Relaxed crystal structures

ScRhH (Pmma), relaxed in r2SCAN:
{"group": "Pmma", "cell": {"a": 4.678, "b": 3.166, "c": 4.859}, "sites": [["Sc", "2e", 0.25, 0, 0.2485], ["Rh", "2f", 0.25, 0.5, 0.7076], ["H", "2b", 0, 0.5, 0]]}

NaPtH (P4/mmm), relaxed in r2SCAN:
{"group": "P4/mmm", "cell": {"a": 3.307, "c": 3.498}, "sites": [["Na", "1d", 0.5, 0.5, 0.5], ["Pt", "1a", 0, 0, 0], ["H", "1b", 0, 0, 0.5]]}

LiPtH (P-6m2), relaxed in r2SCAN:
{"group": "P-6m2", "cell": {"a": 2.962, "c": 3.765}, "sites": [["Li", "1a", 0, 0, 0], ["Pt", "1d", "1/3", "2/3", 0.5], ["H", "1c", "1/3", "2/3", 0]]}

LiPtH (R-3m), relaxed in r2SCAN:
{"group": "R-3m", "cell": {"a": 2.796, "c": 27.08}, "sites": [["Pt", "3a", 0, 0, 0], ["Pt", "3b", 0, 0, 0.5], ["H", "6c", 0, 0, 0.0601], ["Li", "6c", 0, 0, 0.2464]]}

LiPtH (P-6m2), relaxed in r2SCAN:
{"group": "P-6m2", "cell": {"a": 2.8, "c": 8.952}, "sites": [["Pt", "1a", 0, 0, 0], ["Pt", "1b", 0, 0, 0.5], ["H", "2g", 0, 0, 0.1823], ["Li", "2h", "1/3", "2/3", 0.2614]]}

NaPdH (Cmcm), relaxed in r2SCAN:
{"group": "Cmcm", "cell": {"a": 3.017, "b": 11.36, "c": 4.811}, "sites": [["Na", "4c", 0, 0.1613, 0.25], ["Pd", "4c", 0, 0.4276, 0.25], ["H", "4c", 0, 0.8541, 0.25]]}

RhZnH (P4/mmm), relaxed in r2SCAN:
{"group": "P4/mmm", "cell": {"a": 3.005, "c": 3.346}, "sites": [["Zn", "1d", 0.5, 0.5, 0.5], ["Rh", "1a", 0, 0, 0], ["H", "1b", 0, 0, 0.5]]}

MgRhH (I4/mmm), relaxed in r2SCAN:
{"group": "I4/mmm", "cell": {"a": 6.388, "c": 6.459}, "sites": [["Mg", "4e", 0, 0, 0.2431], ["Mg", "4d", 0, 0.5, 0.25], ["Rh", "8h", 0.2662, 0.2662, 0], ["H", "8i", 0.2592, 0, 0]]}

MgRhH (Pmma), relaxed in r2SCAN:
{"group": "Pmma", "cell": {"a": 4.526, "b": 3.176, "c": 4.58}, "sites": [["Mg", "2e", 0.25, 0, 0.2475], ["Rh", "2f", 0.25, 0.5, 0.7218], ["H", "2b", 0, 0.5, 0]]}
